Relaxed structures from a DFT study of one added water molecule (whole or as two hydroxyls) in amorphous In-Ga-Zn oxide (In:Ga:Zn = 1:1:2)

They can include metastable forms and reference structures, such as a clean host or a free molecule. Learned potentials proposed many of the starting structures, and made any amorphous part.

A periodic cell (Ga18H2In18O91Zn36), relaxed in r2SCAN:
165
Lattice="12.8336 0 0 0 12.8336 0 0 0 12.8336" pbc="T T T"
O 7.774 9.434 0.041
O 3.007 7.174 0.089
Zn 4.85 7.934 0.065
O 2.328 12.49 0.099
O 11.424 5.434 0.194
O 8.075 6.012 0.184
Zn 5.428 0.084 0.48
O 7.408 12.793 0.619
O 12.227 12.77 0.845
Zn 8.037 7.72 1.048
O 9.906 1.298 1.135
Ga 8.118 1.708 1.107
O 4.121 1.786 1.163
O 10.059 7.92 1.229
O 0.65 7.077 1.305
Zn 3.188 10.98 1.256
O 1.626 9.992 1.37
O 9.844 10.767 1.415
Zn 7.806 10.909 1.356
Ga 2.47 0.948 1.471
O 5.65 4.566 1.495
Ga 2.235 6.124 1.488
O 1.169 2.195 1.637
O 4.905 11.491 1.656
In 11.554 6.608 1.94
O 5.401 7.789 1.879
H 10.586 2.359 2.232
In 10.78 12.498 2.234
Zn 4.235 3.449 2.276
O 2.855 4.822 2.629
Zn 10.323 9.278 2.593
O 7.88 2.228 2.833
In 6.301 5.991 2.818
O 7.916 7.258 2.925
Zn 1.088 8.754 2.88
O 2.632 12.795 3.04
O 10.956 2.558 3.126
O 2.6 7.493 3.079
O 7.12 10.673 3.14
Zn 0.051 2.122 3.213
H 11.291 4.255 3.199
O 11.984 8.462 3.188
Ga 4.335 8.141 3.315
Ga 5.359 11.129 3.407
O 11.695 5.122 3.464
Zn 1.147 11.852 3.723
O 12.338 0.036 3.808
O 9.409 12.528 3.762
Zn 6.589 2.899 4.042
O 4.187 9.823 4.012
O 4.683 2.72 4.103
O 9.415 9.475 4.318
Ga 8.48 11.067 4.313
Zn 3.771 0.869 4.361
In 9.327 1.756 4.393
O 4.887 6.662 4.372
O 1.057 10.108 4.432
O 7.018 4.867 4.521
In 2.949 5.761 4.495
Ga 8.404 7.917 4.554
O 5.289 12.467 4.653
O 0.481 3.122 4.822
Zn 11.924 9.491 4.834
O 9.699 6.66 5.04
Ga 12.555 4.753 5.128
Ga 8.735 5.13 5.345
O 1.045 6.086 5.27
Zn 2.744 9.948 5.43
O 7.307 1.581 5.558
O 9.296 3.46 5.556
Ga 11.787 12.707 5.624
O 7.01 7.942 5.718
O 10.44 1.004 6.038
O 3.05 1.489 6.023
O 11.226 10.962 6.014
O 7.795 11.427 5.985
Ga 6.546 12.816 5.974
Zn 1.257 2.173 6.312
In 4.402 2.955 6.326
O 3.748 4.992 6.271
In 6.04 5.973 6.286
O 12.168 8.25 6.339
O 2.727 8.177 6.385
Ga 0.995 7.435 6.543
O 0.456 0.37 6.562
O 11.675 5.055 6.702
Zn 10.762 6.824 6.668
O 2.908 11.469 6.66
Zn 7.878 2.92 6.899
O 8.043 5.546 7.029
Zn 7.072 9.358 7.016
O 6.123 3.757 7.141
Zn 9.467 11.332 7.155
O 5.173 9.713 7.347
Zn 11.965 9.867 7.521
O 5.707 12.667 7.614
Ga 4.098 8.242 7.705
O 8.803 9.634 7.743
Ga 4.403 11.354 7.674
Ga 1.499 12.183 7.686
Zn 10.429 1.623 7.857
O 1.392 3.433 7.856
Zn 2.859 4.742 7.992
O 5.263 6.867 8.034
Zn 12.502 4.198 8.237
O 0.729 10.642 8.222
O 0.736 6.95 8.282
O 8.988 2.907 8.495
O 3.93 3.024 8.513
O 10.082 6.821 8.519
O 10.183 12.521 8.459
In 8.918 5.075 8.854
O 11.787 2.4 8.983
O 1.74 0.438 9.223
Zn 2.297 2.381 9.289
In 5.723 3.585 9.289
O 3.198 8.523 9.297
O 11.49 9.229 9.3
In 9.276 8.755 9.511
O 4.035 11.595 9.488
Ga 1.98 7.201 9.591
O 2.899 5.63 9.688
In 11.81 7.143 9.735
O 6.726 1.808 9.756
In 5.786 12.819 9.814
O 7.067 5.046 9.934
Zn 6.146 6.849 9.855
Zn 0.013 1.115 10.002
Zn 0.212 10.297 10.042
O 12.35 5.113 10.054
O 7.24 8.453 10.065
Ga 10.514 12.075 10.165
Zn 3.569 10 10.542
In 8.529 2.423 10.597
Zn 11.363 3.54 10.617
O 6.957 11.405 10.724
O 12.287 12.151 10.715
O 9.607 4.298 10.776
Zn 2.82 0.077 10.947
O 0.774 7.315 11.002
O 9.593 10.691 10.985
O 10.153 7.625 11.145
O 9.661 0.679 11.153
O 2.366 2.135 11.24
Ga 6.685 9.674 11.33
O 1.758 10.215 11.279
O 4.934 3.835 11.371
O 4.71 0.458 11.565
In 3.549 5.429 11.63
O 12.398 2.297 11.656
O 5.38 6.491 11.654
O 4.921 9.542 11.839
Zn 8.332 12.174 11.796
Zn 0.173 5.543 11.953
Zn 4.158 2.268 12.061
Zn 9.759 5.848 12.13
In 6.622 4.73 12.408
O 12.268 9.626 12.439
Zn 11.173 1.175 12.549
O 7.646 2.784 12.514
In 10.237 9.334 12.486
Zn 1.147 2.897 12.637
In 1.263 8.526 12.644
O 1.833 4.783 12.73
In 0.481 11.416 12.673

A periodic cell (Ga18H2In18O91Zn36), relaxed in HSE06:
165
Lattice="12.8336 0 0 0 12.8336 0 0 0 12.8336" pbc="T T T"
O 7.775 9.431 0.047
O 2.998 7.17 0.072
Zn 4.843 7.92 0.061
O 2.315 12.494 0.106
O 11.429 5.444 0.194
O 8.072 6.003 0.156
Zn 5.436 0.095 0.492
O 7.417 12.797 0.623
O 12.21 12.735 0.839
Zn 8.057 7.699 1.039
O 9.919 1.303 1.143
Ga 8.133 1.709 1.113
O 4.11 1.798 1.161
O 10.073 7.919 1.223
Zn 3.189 10.988 1.221
O 0.654 7.074 1.288
O 1.635 9.981 1.346
O 9.848 10.761 1.422
Zn 7.81 10.902 1.365
Ga 2.47 0.952 1.477
O 5.676 4.57 1.525
Ga 2.24 6.132 1.478
O 1.157 2.185 1.618
O 4.891 11.51 1.671
In 11.569 6.615 1.926
O 5.382 7.778 1.882
H 10.579 2.364 2.239
In 10.768 12.495 2.23
Zn 4.245 3.456 2.283
O 2.865 4.84 2.623
Zn 10.319 9.268 2.598
O 7.891 2.217 2.838
In 6.289 6.008 2.837
O 7.903 7.26 2.922
Zn 1.095 8.773 2.869
O 10.946 2.577 3.126
O 2.596 7.496 3.074
O 7.113 10.693 3.145
O 2.622 12.83 3.056
Zn 0.04 2.144 3.197
H 11.286 4.279 3.196
O 11.993 8.471 3.179
Ga 4.326 8.144 3.314
Ga 5.354 11.135 3.413
O 11.698 5.138 3.455
Zn 1.141 11.884 3.74
O 12.313 0.028 3.801
O 9.412 12.529 3.762
O 4.193 9.821 4.012
O 4.7 2.728 4.108
Zn 6.609 2.902 4.053
O 9.393 9.473 4.307
Ga 8.477 11.073 4.312
Zn 3.791 0.882 4.369
In 9.334 1.753 4.395
O 4.877 6.673 4.376
O 1.073 10.126 4.423
O 7.007 4.885 4.532
In 2.955 5.767 4.486
Ga 8.399 7.912 4.55
O 5.29 12.459 4.67
O 0.49 3.134 4.805
Zn 11.962 9.489 4.838
O 9.683 6.657 5.048
Ga 12.569 4.761 5.113
Ga 8.723 5.13 5.348
O 1.062 6.087 5.268
Zn 2.751 9.953 5.436
O 9.27 3.458 5.538
O 7.307 1.567 5.565
Ga 11.776 12.702 5.618
O 7.017 7.927 5.724
O 10.446 1.012 6.035
O 3.07 1.513 6.028
O 11.226 10.958 6.016
O 7.8 11.428 5.983
Ga 6.547 12.808 5.987
Zn 1.263 2.172 6.292
In 4.401 2.982 6.32
O 3.742 4.999 6.26
In 6.049 5.976 6.298
O 12.18 8.243 6.336
O 2.721 8.185 6.4
O 0.47 0.354 6.521
Ga 1.001 7.426 6.545
O 11.692 5.054 6.684
Zn 10.765 6.811 6.669
O 2.912 11.464 6.684
Zn 7.869 2.92 6.895
O 8.042 5.53 7.034
Zn 7.067 9.34 7.024
O 6.115 3.756 7.143
Zn 9.459 11.319 7.163
O 5.167 9.712 7.366
Zn 11.971 9.855 7.52
O 5.721 12.649 7.632
Ga 4.095 8.242 7.71
Ga 4.406 11.353 7.693
Ga 1.491 12.185 7.678
O 1.399 3.43 7.846
O 8.789 9.631 7.771
Zn 10.413 1.614 7.867
Zn 2.86 4.743 7.993
O 5.265 6.873 8.029
Zn 12.512 4.197 8.229
O 0.711 10.661 8.229
O 0.735 6.949 8.28
O 8.969 2.9 8.503
O 3.941 3.049 8.514
O 10.077 6.8 8.526
O 10.17 12.514 8.468
In 8.908 5.061 8.854
O 11.788 2.4 8.969
O 1.729 0.442 9.209
Zn 2.316 2.365 9.263
In 5.731 3.574 9.291
O 3.191 8.517 9.297
O 11.485 9.212 9.296
In 9.277 8.739 9.516
O 4.04 11.6 9.503
Ga 1.97 7.203 9.591
O 2.896 5.642 9.69
In 11.802 7.139 9.733
O 6.716 1.803 9.779
In 5.793 12.809 9.828
O 7.062 5.036 9.916
Zn 6.155 6.841 9.866
Zn 0.005 1.113 10.001
O 12.345 5.122 10.05
Zn 0.198 10.305 10.045
O 7.252 8.446 10.081
Ga 10.502 12.078 10.172
Zn 3.569 9.99 10.542
In 8.516 2.425 10.605
Zn 11.367 3.538 10.596
O 6.957 11.401 10.732
O 12.272 12.153 10.719
O 9.603 4.28 10.764
Zn 2.824 0.083 10.945
O 0.763 7.325 10.994
O 9.6 10.693 11.001
O 10.158 7.632 11.143
O 9.651 0.688 11.15
O 2.37 2.124 11.225
Ga 6.694 9.67 11.337
O 1.754 10.216 11.283
O 4.939 3.837 11.382
O 4.718 0.455 11.571
In 3.549 5.425 11.617
O 12.39 2.297 11.65
O 5.376 6.47 11.661
O 4.93 9.53 11.835
Zn 8.334 12.173 11.8
Zn 0.178 5.553 11.95
Zn 4.156 2.264 12.054
Zn 9.763 5.832 12.122
In 6.611 4.721 12.436
O 12.27 9.627 12.435
O 7.652 2.787 12.524
In 10.246 9.334 12.486
Zn 11.182 1.162 12.551
Zn 1.149 2.892 12.621
In 1.256 8.524 12.634
O 1.841 4.782 12.713
In 0.482 11.406 12.677

A periodic cell (Ga18H2In18O91Zn36), relaxed in r2SCAN:
165
Lattice="12.8336 0 0 0 12.8336 0 0 0 12.8336" pbc="T T T"
O 3.011 7.205 0.078
Zn 4.859 7.947 0.072
O 7.776 9.414 0.053
O 2.285 12.532 0.084
O 11.43 5.404 0.179
O 8.07 5.976 0.217
Zn 5.431 0.095 0.496
O 7.419 12.793 0.648
O 12.202 12.801 0.832
Ga 8.118 1.716 1.127
Zn 8.067 7.703 1.052
O 9.928 1.376 1.202
O 4.092 1.8 1.155
O 10.094 7.87 1.24
O 0.629 7.109 1.271
Zn 3.143 11.034 1.261
Ga 2.408 0.998 1.444
O 1.601 10.016 1.382
O 9.839 10.726 1.418
Zn 7.814 10.889 1.375
O 1.198 2.348 1.471
O 5.532 4.632 1.475
Ga 2.219 6.18 1.47
O 4.866 11.52 1.666
O 5.42 7.793 1.88
In 11.579 6.523 1.983
In 10.757 12.464 2.227
H 10.576 2.323 2.279
Zn 4.205 3.452 2.261
O 2.614 4.747 2.643
Zn 10.358 9.243 2.599
O 7.822 2.26 2.837
In 6.306 5.991 2.811
Zn 0.862 3.533 2.892
O 7.927 7.233 2.922
Zn 1.076 8.737 2.886
O 2.545 0.013 3.015
O 2.616 7.453 3.02
O 7.089 10.622 3.138
O 10.897 2.531 3.211
O 11.988 8.428 3.234
H 11.156 3.49 3.259
O 12.104 4.93 3.272
Ga 4.337 8.129 3.302
Ga 5.345 11.116 3.398
Zn 1.105 11.812 3.656
O 9.252 12.549 3.667
O 12.125 12.318 3.822
Zn 6.526 2.912 4.048
O 4.186 9.803 4.005
O 4.617 2.745 4.087
O 9.4 9.467 4.306
Ga 8.45 11.049 4.308
Zn 3.724 0.855 4.35
In 9.203 1.698 4.43
O 4.856 6.629 4.35
O 1.097 10.06 4.441
O 7.003 4.862 4.517
In 2.91 5.759 4.519
Ga 8.419 7.897 4.546
O 5.252 12.462 4.637
O 0.853 3.428 4.812
Zn 11.941 9.546 4.843
O 9.719 6.611 4.998
Ga 12.607 4.905 5.091
Ga 8.724 5.104 5.347
O 1.053 6.272 5.265
Zn 2.769 9.967 5.429
O 7.226 1.582 5.574
O 9.259 3.423 5.566
Ga 11.72 12.625 5.603
O 7.013 7.927 5.703
O 10.381 0.941 6.02
O 3.059 1.459 6.039
O 7.756 11.419 5.978
Ga 6.493 12.796 5.977
O 11.132 10.923 6.1
Zn 1.255 2.174 6.211
In 4.372 2.964 6.325
O 3.737 5.007 6.28
In 6.028 5.973 6.285
O 0.431 0.374 6.44
O 2.752 8.229 6.427
O 12.133 8.281 6.356
O 11.673 5.066 6.645
Ga 0.999 7.561 6.573
Zn 10.757 6.838 6.654
O 2.905 11.482 6.66
Zn 7.836 2.917 6.918
O 8.041 5.551 7.021
Zn 7.055 9.345 7.007
O 6.099 3.778 7.133
Zn 9.408 11.341 7.188
O 5.173 9.739 7.381
Zn 11.886 9.86 7.559
Ga 1.452 12.196 7.613
O 5.685 12.672 7.633
Ga 4.11 8.264 7.739
Ga 4.374 11.369 7.706
Zn 10.383 1.612 7.831
O 1.376 3.42 7.806
O 8.769 9.629 7.766
Zn 2.819 4.746 7.988
O 5.28 6.888 8.036
Zn 12.489 4.19 8.181
O 0.689 10.656 8.174
O 0.729 7.006 8.289
O 8.962 2.909 8.498
O 3.918 3.039 8.496
O 10.076 6.822 8.507
O 10.095 12.547 8.5
O 11.76 2.406 8.921
In 8.907 5.08 8.852
O 1.694 0.43 9.159
Zn 2.281 2.34 9.202
In 5.705 3.596 9.286
O 3.211 8.534 9.334
O 11.474 9.234 9.341
In 9.264 8.755 9.528
O 4.012 11.621 9.521
Ga 1.974 7.222 9.599
O 2.895 5.65 9.672
In 11.801 7.145 9.728
O 6.709 1.823 9.763
In 5.791 12.824 9.831
Zn 12.809 1.108 9.941
O 7.057 5.049 9.932
Zn 6.149 6.856 9.855
O 12.354 5.115 10.011
Zn 0.218 10.329 10.011
O 7.236 8.454 10.085
Ga 10.484 12.091 10.193
In 8.515 2.424 10.609
Zn 11.351 3.55 10.563
Zn 3.57 10.011 10.573
O 6.957 11.41 10.742
O 12.271 12.155 10.684
O 9.596 4.296 10.772
Zn 2.818 0.068 10.91
O 0.763 7.331 11.005
O 9.584 10.695 11.016
O 10.138 7.607 11.15
O 9.653 0.697 11.205
O 2.398 2.114 11.151
Ga 6.689 9.678 11.346
O 1.746 10.248 11.27
O 4.921 3.845 11.367
O 4.714 0.455 11.583
O 12.388 2.294 11.585
In 3.554 5.461 11.613
O 5.388 6.504 11.655
Zn 8.33 12.169 11.826
Zn 0.159 5.571 11.934
O 4.927 9.56 11.858
Zn 4.158 2.265 12.046
Zn 9.757 5.832 12.15
In 6.601 4.732 12.407
O 12.256 9.65 12.434
O 7.625 2.785 12.531
Zn 1.176 2.939 12.452
In 10.238 9.309 12.499
Zn 11.181 1.248 12.591
In 1.244 8.563 12.638
O 1.837 4.82 12.687
In 0.444 11.451 12.651

A periodic cell (Ga18H2In18O91Zn36), relaxed in HSE06:
165
Lattice="12.8336 0 0 0 12.8336 0 0 0 12.8336" pbc="T T T"
O 3.003 7.199 0.064
Zn 4.853 7.934 0.065
O 7.78 9.411 0.057
O 2.273 12.538 0.092
O 11.434 5.411 0.177
O 8.068 5.968 0.186
Zn 5.439 0.097 0.507
O 7.428 12.795 0.65
O 12.19 12.77 0.831
Zn 8.088 7.681 1.042
Ga 8.131 1.714 1.132
O 9.938 1.373 1.209
O 4.087 1.811 1.153
O 0.631 7.106 1.248
O 10.108 7.869 1.236
Zn 3.137 11.046 1.238
Ga 2.411 1.006 1.449
O 1.608 10.005 1.356
O 9.845 10.723 1.424
Zn 7.821 10.879 1.383
O 1.202 2.35 1.461
O 5.56 4.633 1.505
Ga 2.222 6.191 1.464
O 4.85 11.536 1.683
O 5.397 7.784 1.882
In 11.594 6.528 1.966
In 10.751 12.46 2.228
H 10.569 2.331 2.28
Zn 4.214 3.457 2.266
O 2.617 4.764 2.639
Zn 10.353 9.233 2.605
O 7.83 2.244 2.842
In 6.29 6.01 2.83
Zn 0.851 3.54 2.877
O 7.912 7.237 2.919
Zn 1.08 8.764 2.876
O 2.536 0.048 3.03
O 2.608 7.46 3.014
O 7.082 10.642 3.142
O 10.879 2.555 3.204
H 11.137 3.508 3.246
O 11.997 8.439 3.226
O 12.102 4.95 3.263
Ga 4.324 8.135 3.3
Ga 5.34 11.123 3.404
Zn 1.095 11.859 3.684
O 9.26 12.548 3.673
O 12.107 12.325 3.823
O 4.19 9.803 4.006
O 4.636 2.754 4.09
Zn 6.547 2.919 4.056
O 9.377 9.466 4.296
Ga 8.446 11.054 4.307
Zn 3.746 0.87 4.355
In 9.206 1.692 4.434
O 4.843 6.643 4.351
O 1.11 10.087 4.432
O 6.991 4.882 4.526
In 2.916 5.767 4.509
Ga 8.41 7.894 4.542
O 5.254 12.456 4.653
O 0.828 3.413 4.793
Zn 11.976 9.548 4.846
O 9.7 6.613 5.007
Ga 12.614 4.902 5.077
Ga 8.713 5.107 5.346
O 1.071 6.255 5.271
Zn 2.773 9.972 5.437
O 9.234 3.425 5.545
O 7.232 1.569 5.578
Ga 11.709 12.623 5.606
O 7.017 7.912 5.709
O 10.389 0.954 6.019
O 3.075 1.484 6.039
O 7.761 11.422 5.977
Ga 6.497 12.791 5.988
O 11.134 10.919 6.104
Zn 1.26 2.173 6.198
In 4.368 2.99 6.319
O 3.732 5.014 6.267
In 6.036 5.973 6.299
O 0.443 0.357 6.412
O 2.743 8.235 6.438
O 12.148 8.274 6.35
O 11.684 5.065 6.628
Ga 1.004 7.543 6.574
Zn 10.761 6.826 6.654
O 2.906 11.479 6.685
Zn 7.83 2.922 6.91
O 8.039 5.531 7.025
Zn 7.048 9.327 7.017
O 6.089 3.776 7.132
Zn 9.405 11.323 7.196
O 5.166 9.739 7.395
Zn 11.902 9.848 7.556
Ga 1.445 12.196 7.612
O 5.698 12.658 7.648
Ga 4.105 8.264 7.741
Ga 4.377 11.37 7.721
Zn 10.368 1.602 7.845
O 1.383 3.419 7.798
O 8.753 9.623 7.791
Zn 2.82 4.748 7.989
O 5.281 6.896 8.029
Zn 12.497 4.188 8.174
O 0.676 10.672 8.189
O 0.727 7.003 8.289
O 8.942 2.901 8.503
O 3.929 3.064 8.496
O 10.071 6.8 8.514
O 10.089 12.536 8.507
O 11.76 2.406 8.912
In 8.898 5.065 8.851
O 1.685 0.436 9.149
Zn 2.303 2.327 9.179
In 5.713 3.585 9.288
O 3.202 8.529 9.33
O 11.467 9.217 9.333
In 9.267 8.738 9.531
O 4.018 11.626 9.532
Ga 1.964 7.224 9.598
O 2.893 5.663 9.673
In 11.794 7.141 9.726
O 6.699 1.817 9.786
In 5.798 12.813 9.844
Zn 12.802 1.108 9.943
O 7.052 5.039 9.909
Zn 6.158 6.848 9.864
O 12.348 5.124 10.009
Zn 0.201 10.334 10.021
O 7.25 8.445 10.098
Ga 10.475 12.094 10.2
Zn 11.358 3.549 10.547
In 8.503 2.427 10.616
Zn 3.571 10.002 10.571
O 6.96 11.405 10.746
O 12.259 12.159 10.691
O 9.592 4.278 10.758
Zn 2.822 0.074 10.912
O 0.754 7.342 10.996
O 9.591 10.697 11.03
O 2.406 2.106 11.139
O 10.145 7.615 11.148
O 9.643 0.706 11.198
Ga 6.701 9.673 11.35
O 1.745 10.25 11.276
O 4.928 3.847 11.376
O 4.723 0.449 11.587
O 12.383 2.296 11.585
In 3.555 5.454 11.601
O 5.383 6.481 11.661
O 4.939 9.545 11.847
Zn 8.333 12.169 11.828
Zn 0.165 5.583 11.934
Zn 4.161 2.259 12.039
Zn 9.762 5.816 12.138
Zn 1.182 2.932 12.439
In 6.591 4.723 12.436
O 12.258 9.654 12.423
O 7.632 2.787 12.54
In 10.247 9.31 12.499
Zn 11.191 1.234 12.595
In 1.239 8.563 12.627
O 1.846 4.818 12.668
In 0.445 11.442 12.656
